Relaxed structures from a DFT study of the bcc W(110) / C49 ZrSi2(001) junction

They can include metastable forms and reference structures, such as a clean host or a free molecule. Learned potentials proposed many of the starting structures, and made any amorphous part.

The stack (42 Si, 60 W and 21 Zr atoms), relaxed in r2SCAN under constraints:
123
Lattice="9.3862 0 0 2.9146 8.9193 0 0 0 36" pbc="T T F"
W 1.564 0 6.5
W 4.693 0 6.5
W 7.822 0 6.5
W 3.075 2.23 6.5
W 6.204 2.23 6.5
W 9.333 2.23 6.5
W 1.457 4.46 6.5
W 4.586 4.46 6.5
W 7.715 4.46 6.5
W 2.968 6.689 6.5
W 6.097 6.689 6.5
W 9.226 6.689 6.5
W 0 0 8.756
W 3.129 0 8.756
W 6.257 0 8.756
W 1.511 2.23 8.756
W 4.64 2.23 8.756
W 7.768 2.23 8.756
W 3.022 4.46 8.756
W 6.15 4.46 8.756
W 9.279 4.46 8.756
W 4.533 6.689 8.756
W 7.661 6.689 8.756
W 10.79 6.689 8.756
W 1.557 -0.001 11.015
W 4.695 0.004 11.011
W 7.818 0 11.025
W 3.076 2.234 11.012
W 6.207 2.229 11.026
W 9.328 2.225 11.018
W 1.458 4.46 11.016
W 4.589 4.463 11.016
W 7.716 4.452 11.017
W 2.967 6.689 11.019
W 6.098 6.689 11.006
W 9.226 6.689 11.01
W 3.117 0 13.227
W 1.506 2.228 13.244
W 9.286 4.455 13.244
W 7.658 6.689 13.229
W 4.655 2.238 13.256
W 7.759 2.213 13.307
W 3.036 4.472 13.268
W 6.15 4.47 13.275
W 4.531 6.691 13.27
W 10.792 6.695 13.274
W 9.179 8.911 13.28
W 12.283 8.904 13.295
W 3.08 2.211 15.417
W 9.235 6.638 15.436
W 7.571 8.914 15.438
W 1.486 0.007 15.495
W 9.324 2.226 15.491
W 1.528 4.45 15.492
W 4.611 4.462 15.547
W 7.749 4.453 15.496
W 6.09 6.719 15.466
W 6.182 2.256 15.576
W 2.99 6.687 15.569
W 7.79 0.014 15.741
Si 3.138 3.592 17.524
Si 10.632 6.684 17.498
Si 5.725 0.623 17.603
Si 4.711 6.983 17.56
Si 9.246 0.981 17.718
Si 6.8 3.946 17.723
Zr 2.77 0.753 17.892
Zr 9.672 3.857 17.916
Zr 7.686 6.75 17.869
Zr 5.186 2.675 19.545
Zr 3.056 5.695 19.478
Si 8.018 2.475 19.587
Si 2.2 2.805 19.57
Si 5.881 5.441 19.563
Si 9.537 5.874 19.584
Si 3.792 8.455 19.556
Zr 10.358 8.653 19.575
Si 7.451 8.777 19.605
Si 5.685 0.748 21.422
Zr 2.638 0.815 21.424
Si 9.178 1.023 21.406
Si 3.451 3.713 21.374
Zr 9.839 3.795 21.422
Si 6.969 3.984 21.381
Si 10.752 6.695 21.404
Zr 7.696 6.756 21.429
Si 4.841 6.956 21.389
Si 8.07 2.498 23.245
Zr 5.22 2.711 23.218
Si 2.226 2.802 23.238
Si 5.909 5.468 23.236
Zr 3.073 5.677 23.222
Si 9.472 5.78 23.237
Si 3.763 8.445 23.232
Si 7.311 8.746 23.24
Zr 10.313 8.651 23.236
Si 5.618 0.719 25.074
Zr 2.602 0.801 25.074
Si 9.153 1.014 25.074
Si 3.461 3.693 25.074
Zr 9.831 3.774 25.074
Si 6.996 3.987 25.074
Zr 7.674 6.747 25.074
Si 10.69 6.666 25.074
Si 4.838 6.96 25.074
Si 8.067 2.495 26.901
Zr 5.232 2.708 26.901
Si 2.216 2.79 26.901
Si 5.91 5.468 26.901
Zr 3.075 5.681 26.901
Si 9.445 5.763 26.901
Si 3.753 8.442 26.901
Si 7.288 8.736 26.901
Zr 10.304 8.654 26.901
Si 5.618 0.719 28.727
Zr 2.602 0.801 28.727
Si 9.153 1.014 28.727
Si 3.461 3.693 28.727
Zr 9.831 3.774 28.727
Si 6.996 3.987 28.727
Zr 7.674 6.747 28.727
Si 10.69 6.666 28.727
Si 4.838 6.96 28.727

The stack (42 Si, 60 W and 21 Zr atoms), relaxed in r2SCAN under constraints:
123
Lattice="9.3862 0 0 2.9146 8.9193 0 0 0 36" pbc="T T F"
W 1.564 0 6.5
W 4.693 0 6.5
W 7.822 0 6.5
W 3.075 2.23 6.5
W 6.204 2.23 6.5
W 9.333 2.23 6.5
W 1.457 4.46 6.5
W 4.586 4.46 6.5
W 7.715 4.46 6.5
W 2.968 6.689 6.5
W 6.097 6.689 6.5
W 9.226 6.689 6.5
W 0 0 8.756
W 3.129 0 8.756
W 6.257 0 8.756
W 1.511 2.23 8.756
W 4.64 2.23 8.756
W 7.768 2.23 8.756
W 3.022 4.46 8.756
W 6.15 4.46 8.756
W 9.279 4.46 8.756
W 4.533 6.689 8.756
W 7.661 6.689 8.756
W 10.79 6.689 8.756
W 4.694 0.003 11.013
W 3.075 2.231 11.016
W 6.207 2.231 11.021
W 9.331 2.222 11.018
W 1.457 4.46 11.012
W 4.585 4.461 11.016
W 7.716 4.457 11.011
W 2.967 6.691 11.024
W 6.094 6.689 11.01
W 9.228 6.692 11.012
W 4.472 8.915 11.019
W 10.735 8.918 11.027
W 9.286 4.454 13.235
W 7.651 6.696 13.235
W 6.03 8.911 13.239
W 1.515 2.224 13.251
W 4.656 2.237 13.259
W 7.766 2.227 13.286
W 3.027 4.473 13.265
W 6.154 4.469 13.262
W 4.521 6.677 13.287
W 10.794 6.69 13.283
W 9.178 8.916 13.269
W 12.281 8.901 13.312
W 4.64 0.003 15.45
W 9.221 6.661 15.435
W 3.118 2.228 15.453
W 6.205 2.239 15.536
W 9.362 2.22 15.52
W 1.488 4.437 15.464
W 4.614 4.448 15.526
W 7.746 4.469 15.463
W 6.056 6.693 15.51
W 4.423 8.906 15.485
W 7.795 0.039 15.649
W 2.971 6.689 15.702
Si 2.977 4.004 17.489
Si 6.419 4.477 17.533
Si 5.336 0.951 17.634
Si 10.477 7.038 17.559
Si 4.607 7.356 17.65
Si 8.862 1.323 17.799
Zr 2.361 1.179 17.946
Zr 9.441 4.176 17.885
Zr 7.566 7.125 17.886
Zr 4.954 3.093 19.485
Zr 2.846 6.073 19.542
Zr 7.134 0.066 19.621
Si 4.199 0.235 19.616
Si 7.785 2.804 19.619
Si 1.99 3.242 19.58
Si 5.67 5.86 19.57
Si 9.335 6.2 19.605
Si 3.498 8.823 19.593
Si 5.398 1.132 21.417
Zr 2.371 1.201 21.439
Si 8.901 1.397 21.414
Si 3.236 4.092 21.39
Zr 9.598 4.163 21.437
Si 6.728 4.364 21.385
Zr 7.457 7.134 21.438
Si 10.509 7.056 21.435
Si 4.607 7.341 21.413
Zr 7.138 0.109 23.246
Si 4.139 0.205 23.25
Zr 4.974 3.087 23.229
Si 1.988 3.185 23.249
Si 5.667 5.847 23.241
Zr 2.832 6.052 23.244
Si 7.818 2.872 23.256
Si 9.219 6.148 23.252
Si 3.511 8.818 23.256
Si 5.369 1.096 25.085
Zr 2.353 1.178 25.085
Si 8.904 1.39 25.085
Si 3.212 4.069 25.085
Zr 9.582 4.151 25.085
Si 6.747 4.363 25.085
Si 10.441 7.042 25.085
Zr 7.425 7.124 25.085
Si 4.59 7.337 25.085
Zr 7.141 0.111 26.911
Si 4.125 0.193 26.911
Si 7.819 2.872 26.911
Zr 4.983 3.085 26.911
Si 1.967 3.166 26.911
Si 5.661 5.845 26.911
Zr 2.826 6.058 26.911
Si 9.196 6.139 26.911
Si 3.504 8.818 26.911
Si 5.369 1.096 28.737
Zr 2.353 1.178 28.737
Si 8.904 1.39 28.737
Si 3.212 4.069 28.737
Zr 9.582 4.151 28.737
Si 6.747 4.363 28.737
Si 10.441 7.042 28.737
Zr 7.425 7.124 28.737
Si 4.59 7.337 28.737

The stack (44 Si, 60 W and 22 Zr atoms), relaxed in r2SCAN under constraints:
126
Lattice="9.3862 0 0 2.9146 8.9193 0 0 0 36" pbc="T T F"
W 1.564 0 6.5
W 4.693 0 6.5
W 7.822 0 6.5
W 3.075 2.23 6.5
W 6.204 2.23 6.5
W 9.333 2.23 6.5
W 1.457 4.46 6.5
W 4.586 4.46 6.5
W 7.715 4.46 6.5
W 2.968 6.689 6.5
W 6.097 6.689 6.5
W 9.226 6.689 6.5
W 0 0 8.756
W 3.129 0 8.756
W 6.257 0 8.756
W 1.511 2.23 8.756
W 4.64 2.23 8.756
W 7.768 2.23 8.756
W 3.022 4.46 8.756
W 6.15 4.46 8.756
W 9.279 4.46 8.756
W 4.533 6.689 8.756
W 7.661 6.689 8.756
W 10.79 6.689 8.756
W 3.074 2.232 11.007
W 6.203 2.231 11.002
W 9.337 2.231 11.006
W 4.586 4.469 11.026
W 7.714 4.469 11.021
W 10.843 4.465 11.023
W 2.971 6.687 11.031
W 6.098 6.688 11.031
W 9.223 6.687 11.024
W 4.484 8.912 11.022
W 7.604 8.91 11.022
W 10.74 8.909 11.013
W 4.633 2.236 13.213
W 7.771 2.231 13.199
W 2.927 8.912 13.247
W 9.163 8.897 13.246
W 1.511 2.231 13.251
W 3.024 4.469 13.276
W 6.149 4.48 13.287
W 9.275 4.477 13.269
W 4.535 6.69 13.312
W 7.66 6.687 13.3
W 10.791 6.68 13.289
W 6.04 8.911 13.278
W 6.199 2.211 15.339
W 3.136 2.217 15.444
W 9.279 2.249 15.41
W 10.728 8.918 15.432
W 1.464 4.446 15.538
W 1.561 0.015 15.56
W 4.605 4.485 15.618
W 7.701 4.466 15.578
W 2.949 6.719 15.552
W 6.107 6.724 15.596
W 9.227 6.661 15.6
W 7.619 8.91 15.569
Si 1.521 2.276 17.272
Si 7.565 2.281 17.376
Si 4.788 2.419 17.386
Si 2.954 4.789 17.549
Si 9.253 8.89 17.523
Si 4.618 6.917 17.654
Zr 9.225 0.127 17.836
Si 6.238 4.46 17.755
Si 10.605 6.72 17.789
Zr 3.057 0.508 18.207
Zr 9.377 4.129 18.17
Zr 7.651 6.776 18.219
Si 2.305 2.909 19.73
Si 8.058 2.413 20.025
Zr 3.026 5.775 20
Si 9.499 5.948 20.032
Zr 5.192 2.701 20.064
Si 5.896 5.474 20.052
Zr 10.291 8.625 20.145
Si 7.528 8.785 20.098
Si 3.838 8.522 20.194
Zr 2.672 0.887 21.833
Si 3.415 3.719 21.781
Zr 9.875 3.809 21.756
Si 7.012 4.015 21.791
Si 4.868 7.009 21.825
Si 5.662 0.771 21.92
Si 9.19 1.065 21.872
Si 10.703 6.672 21.897
Zr 7.713 6.783 21.901
Si 8.099 2.541 23.698
Zr 5.24 2.755 23.674
Si 2.247 2.853 23.668
Si 5.936 5.487 23.698
Zr 3.1 5.7 23.679
Si 9.462 5.764 23.699
Si 3.796 8.483 23.707
Zr 10.338 8.685 23.702
Si 7.309 8.778 23.709
Zr 2.624 0.835 25.525
Si 5.64 0.754 25.525
Si 9.175 1.048 25.525
Si 3.483 3.727 25.525
Zr 9.853 3.809 25.525
Si 7.018 4.021 25.525
Si 10.712 6.7 25.525
Zr 7.696 6.782 25.525
Si 4.861 6.994 25.525
Si 8.089 2.53 27.351
Zr 5.254 2.742 27.351
Si 2.238 2.824 27.351
Si 5.932 5.503 27.351
Zr 3.097 5.716 27.351
Si 9.467 5.797 27.351
Si 3.775 8.476 27.351
Zr 10.326 8.689 27.351
Si 7.31 8.77 27.351
Zr 2.624 0.835 29.177
Si 5.64 0.754 29.177
Si 9.175 1.048 29.177
Si 3.483 3.727 29.177
Zr 9.853 3.809 29.177
Si 7.018 4.021 29.177
Si 10.712 6.7 29.177
Zr 7.696 6.782 29.177
Si 4.861 6.994 29.177

The stack (42 Si, 60 W and 21 Zr atoms), relaxed in r2SCAN under constraints:
123
Lattice="9.3862 0 0 2.9146 8.9193 0 0 0 36" pbc="T T F"
W 1.564 0 6.5
W 4.693 0 6.5
W 7.822 0 6.5
W 3.075 2.23 6.5
W 6.204 2.23 6.5
W 9.333 2.23 6.5
W 1.457 4.46 6.5
W 4.586 4.46 6.5
W 7.715 4.46 6.5
W 2.968 6.689 6.5
W 6.097 6.689 6.5
W 9.226 6.689 6.5
W 0 0 8.756
W 3.129 0 8.756
W 6.257 0 8.756
W 1.511 2.23 8.756
W 4.64 2.23 8.756
W 7.768 2.23 8.756
W 3.022 4.46 8.756
W 6.15 4.46 8.756
W 9.279 4.46 8.756
W 4.533 6.689 8.756
W 7.661 6.689 8.756
W 10.79 6.689 8.756
W 1.563 0.005 11.024
W 4.694 0.002 11.015
W 7.822 0.002 11.014
W 3.072 2.227 11.019
W 6.207 2.23 11.014
W 9.332 2.229 11.028
W 1.455 4.455 11.02
W 4.585 4.46 11.012
W 7.717 4.459 11.017
W 2.967 6.693 11.016
W 6.097 6.697 11.01
W 9.229 6.683 11.015
W 3.015 4.456 13.246
W 6.152 4.478 13.224
W 10.798 6.69 13.249
W 9.173 8.909 13.245
W 0.003 0.009 13.284
W 3.126 0.005 13.279
W 1.493 2.217 13.3
W 4.642 2.223 13.257
W 7.765 2.226 13.277
W 9.273 4.446 13.287
W 4.53 6.709 13.252
W 7.663 6.702 13.256
W 6.198 2.231 15.448
W 4.623 4.429 15.428
W 4.696 0.023 15.523
W 3.025 2.238 15.498
W 7.657 4.461 15.492
W 10.83 4.49 15.493
W 3.045 6.684 15.485
W 6.094 6.71 15.488
W 9.268 6.684 15.501
W 10.749 8.89 15.467
W 1.582 0.02 15.607
W 9.299 2.254 15.692
Si 9.22 0.108 17.538
Si 9.056 4.402 17.518
Si 4.651 5.907 17.503
Si 7.732 6.683 17.452
Si 3.304 0.371 17.618
Si 1.612 2.89 17.572
Zr 6.312 0.129 17.895
Zr 4.349 3.012 17.888
Zr 11.188 6.162 17.939
Si 6.206 2.236 19.545
Zr 6.781 5.015 19.546
Zr 4.58 8.016 19.528
Si 2.462 1.821 19.646
Zr 9.021 2.078 19.573
Si 3.784 5.115 19.561
Si 11.082 8.19 19.61
Si 7.415 7.792 19.652
Si 9.615 4.807 19.808
Si 9.394 0.116 21.418
Zr 6.335 0.176 21.44
Si 3.481 0.353 21.43
Zr 4.223 3.127 21.422
Si 7.237 3.063 21.432
Si 1.379 3.318 21.424
Si 5.032 6.028 21.382
Zr 2.044 6.128 21.445
Si 8.512 6.33 21.4
Zr 8.969 2.062 23.248
Zr 6.792 5.032 23.232
Si 3.805 5.116 23.248
Zr 4.632 7.995 23.242
Si 2.423 1.844 23.274
Si 5.968 2.154 23.263
Si 9.642 4.822 23.275
Si 7.473 7.798 23.277
Si 11.033 8.112 23.251
Zr 6.326 0.15 25.092
Si 9.342 0.068 25.092
Si 3.49 0.363 25.092
Si 7.184 3.041 25.092
Zr 4.168 3.123 25.092
Si 1.333 3.336 25.092
Si 5.027 6.014 25.092
Zr 2.011 6.096 25.092
Si 8.562 6.309 25.092
Si 2.405 1.844 26.918
Si 5.94 2.139 26.918
Zr 8.956 2.057 26.918
Si 9.634 4.817 26.918
Zr 6.799 5.03 26.918
Si 3.783 5.112 26.918
Si 7.477 7.79 26.918
Zr 4.641 8.003 26.918
Si 11.012 8.085 26.918
Zr 6.326 0.15 28.745
Si 9.342 0.068 28.745
Si 3.49 0.363 28.745
Si 7.184 3.041 28.745
Zr 4.168 3.123 28.745
Si 1.333 3.336 28.745
Si 5.027 6.014 28.745
Zr 2.011 6.096 28.745
Si 8.562 6.309 28.745

The stack (44 Si, 60 W and 22 Zr atoms), relaxed in r2SCAN under constraints:
126
Lattice="9.3862 0 0 2.9146 8.9193 0 0 0 36" pbc="T T F"
W 1.564 0 6.5
W 4.693 0 6.5
W 7.822 0 6.5
W 3.075 2.23 6.5
W 6.204 2.23 6.5
W 9.333 2.23 6.5
W 1.457 4.46 6.5
W 4.586 4.46 6.5
W 7.715 4.46 6.5
W 2.968 6.689 6.5
W 6.097 6.689 6.5
W 9.226 6.689 6.5
W 0 0 8.756
W 3.129 0 8.756
W 6.257 0 8.756
W 1.511 2.23 8.756
W 4.64 2.23 8.756
W 7.768 2.23 8.756
W 3.022 4.46 8.756
W 6.15 4.46 8.756
W 9.279 4.46 8.756
W 4.533 6.689 8.756
W 7.661 6.689 8.756
W 10.79 6.689 8.756
W 1.565 0 11.027
W 3.072 2.225 11.013
W 6.205 2.226 11.013
W 9.336 2.221 11.017
W 4.588 4.461 11.008
W 7.717 4.458 11.013
W 10.839 4.462 11.014
W 2.97 6.698 11.02
W 6.099 6.693 11.019
W 9.223 6.697 11.017
W 7.608 8.918 11.023
W 10.739 8.918 11.029
W 4.629 2.21 13.236
W 3.009 4.465 13.221
W 6.174 4.466 13.237
W 1.5 2.211 13.27
W 7.777 2.209 13.261
W 9.276 4.46 13.251
W 4.539 6.702 13.274
W 7.655 6.71 13.271
W 10.788 6.703 13.26
W 6.037 8.917 13.288
W 9.177 8.913 13.295
W 12.291 8.909 13.314
W 4.557 4.425 15.34
W 6.194 2.242 15.432
W 3.013 2.215 15.507
W 9.338 2.253 15.497
W 7.74 4.478 15.492
W 10.837 4.463 15.486
W 2.982 6.69 15.513
W 9.262 6.682 15.457
W 4.714 0.013 15.59
W 6.133 6.71 15.576
W 4.466 8.899 15.626
W 7.847 0.014 15.703
Si 4.565 2.381 17.434
Si 7.696 2.489 17.388
Si 3.175 4.75 17.365
Si 10.779 6.553 17.499
Si 4.591 6.995 17.631
Zr 5.887 4.597 17.725
Si 6.039 0.36 17.78
Si 9.598 0.681 17.809
Zr 8.15 6.588 18.132
Zr 3.072 0.384 18.186
Zr 10.405 3.35 18.203
Si 8.038 4.033 19.15
Si 10.105 5.53 19.817
Zr 10.768 8.321 19.806
Zr 5.834 2.339 19.932
Si 2.917 2.509 19.883
Si 7.842 8.447 19.947
Si 8.772 1.982 20.025
Zr 3.603 5.343 19.981
Si 4.241 8.096 19.96
Si 6.358 5.269 20.237
Si 6.176 0.374 21.75
Si 11.235 6.362 21.743
Zr 3.162 0.5 21.796
Si 0.342 0.66 21.823
Si 4.015 3.335 21.766
Zr 10.445 3.455 21.783
Si 7.585 3.673 21.836
Zr 8.273 6.445 21.798
Si 5.343 6.72 21.852
Si 8.656 2.156 23.647
Zr 5.796 2.37 23.593
Si 2.787 2.471 23.633
Zr 3.627 5.349 23.596
Si 10.027 5.448 23.617
Zr 10.856 8.321 23.598
Si 7.858 8.42 23.623
Si 6.472 5.151 23.657
Si 4.303 8.118 23.672
Si 6.179 0.392 25.459
Zr 3.163 0.474 25.459
Si 0.328 0.687 25.459
Si 4.022 3.365 25.459
Zr 10.392 3.447 25.459
Si 7.557 3.66 25.459
Si 11.251 6.338 25.459
Zr 8.235 6.42 25.459
Si 5.4 6.633 25.459
Si 8.628 2.168 27.285
Zr 5.793 2.381 27.285
Si 2.777 2.463 27.285
Si 6.471 5.141 27.285
Zr 3.636 5.354 27.285
Si 10.006 5.436 27.285
Si 4.314 8.114 27.285
Zr 10.865 8.327 27.285
Si 7.849 8.409 27.285
Si 6.179 0.392 29.112
Zr 3.163 0.474 29.112
Si 0.328 0.687 29.112
Si 4.022 3.365 29.112
Zr 10.392 3.447 29.112
Si 7.557 3.66 29.112
Si 11.251 6.338 29.112
Zr 8.235 6.42 29.112
Si 5.4 6.633 29.112

One of the parted halves (60 W atoms), relaxed in r2SCAN with the first 24 atoms held:
60
Lattice="9.3862 0 0 2.9146 8.9193 0 0 0 36" pbc="T T F"
W 1.564 0 6.5
W 4.693 0 6.5
W 7.822 0 6.5
W 3.075 2.23 6.5
W 6.204 2.23 6.5
W 9.333 2.23 6.5
W 1.457 4.46 6.5
W 4.586 4.46 6.5
W 7.715 4.46 6.5
W 2.968 6.689 6.5
W 6.097 6.689 6.5
W 9.226 6.689 6.5
W 0 0 8.756
W 3.129 0 8.756
W 6.257 0 8.756
W 1.511 2.23 8.756
W 4.64 2.23 8.756
W 7.768 2.23 8.756
W 3.022 4.46 8.756
W 6.15 4.46 8.756
W 9.279 4.46 8.756
W 4.533 6.689 8.756
W 7.661 6.689 8.756
W 10.79 6.689 8.756
W 1.564 0 11.015
W 4.693 0 11.015
W 7.822 0 11.015
W 3.075 2.229 11.015
W 6.203 2.23 11.015
W 9.332 2.23 11.015
W 1.457 4.459 11.015
W 4.586 4.459 11.015
W 7.715 4.459 11.015
W 2.968 6.689 11.015
W 6.097 6.689 11.015
W 9.225 6.689 11.015
W 0 -0.001 13.275
W 3.128 -0.001 13.275
W 6.257 -0.001 13.276
W 1.51 2.229 13.275
W 4.639 2.229 13.275
W 7.768 2.229 13.276
W 3.021 4.459 13.275
W 6.15 4.459 13.275
W 9.279 4.459 13.276
W 4.532 6.689 13.275
W 7.661 6.689 13.275
W 10.789 6.689 13.275
W 1.564 -0.001 15.458
W 7.822 -0.001 15.458
W 3.075 2.23 15.458
W 6.203 2.228 15.458
W 9.332 2.229 15.458
W 4.586 4.459 15.458
W 7.713 4.459 15.458
W 10.842 4.459 15.458
W 2.967 6.688 15.458
W 6.095 6.689 15.457
W 9.224 6.69 15.458
W 7.606 8.918 15.458

One of the parted halves (42 Si and 21 Zr atoms), relaxed in r2SCAN with the first 27 atoms held:
63
Lattice="9.3862 0 0 2.9146 8.9193 0 0 0 36" pbc="T T F"
Si 5.618 0.719 25.074
Zr 2.602 0.801 25.074
Si 9.153 1.014 25.074
Si 3.461 3.693 25.074
Zr 9.831 3.774 25.074
Si 6.996 3.987 25.074
Zr 7.674 6.747 25.074
Si 10.69 6.666 25.074
Si 4.838 6.96 25.074
Si 8.067 2.495 26.901
Zr 5.232 2.708 26.901
Si 2.216 2.79 26.901
Si 5.91 5.468 26.901
Zr 3.075 5.681 26.901
Si 9.445 5.763 26.901
Si 3.753 8.442 26.901
Si 7.288 8.736 26.901
Zr 10.304 8.654 26.901
Si 5.618 0.719 28.727
Zr 2.602 0.801 28.727
Si 9.153 1.014 28.727
Si 3.461 3.693 28.727
Zr 9.831 3.774 28.727
Si 6.996 3.987 28.727
Zr 7.674 6.747 28.727
Si 10.69 6.666 28.727
Si 4.838 6.96 28.727
Si 5.381 0.548 17.607
Si 3.224 3.521 17.609
Si 10.454 6.494 17.608
Zr 2.623 0.816 17.843
Zr 9.852 3.788 17.843
Zr 7.696 6.761 17.843
Si 9.203 1.052 17.867
Si 7.047 4.025 17.868
Si 4.89 6.999 17.867
Si 8.06 2.491 19.516
Zr 5.186 2.674 19.483
Si 5.904 5.464 19.516
Zr 3.03 5.648 19.483
Si 3.746 8.437 19.515
Zr 10.257 8.621 19.483
Si 2.211 2.788 19.591
Si 9.441 5.761 19.591
Si 7.284 8.734 19.591
Si 5.623 0.724 21.375
Zr 2.607 0.804 21.424
Si 9.142 1.007 21.406
Si 3.464 3.696 21.375
Zr 9.836 3.777 21.424
Si 6.985 3.98 21.406
Si 10.693 6.67 21.375
Zr 7.679 6.75 21.424
Si 4.828 6.953 21.406
Si 8.065 2.494 23.233
Zr 5.221 2.702 23.219
Si 2.235 2.802 23.237
Si 5.907 5.467 23.233
Zr 3.064 5.674 23.219
Si 9.464 5.775 23.237
Si 3.75 8.44 23.233
Zr 10.293 8.648 23.219
Si 7.307 8.749 23.237
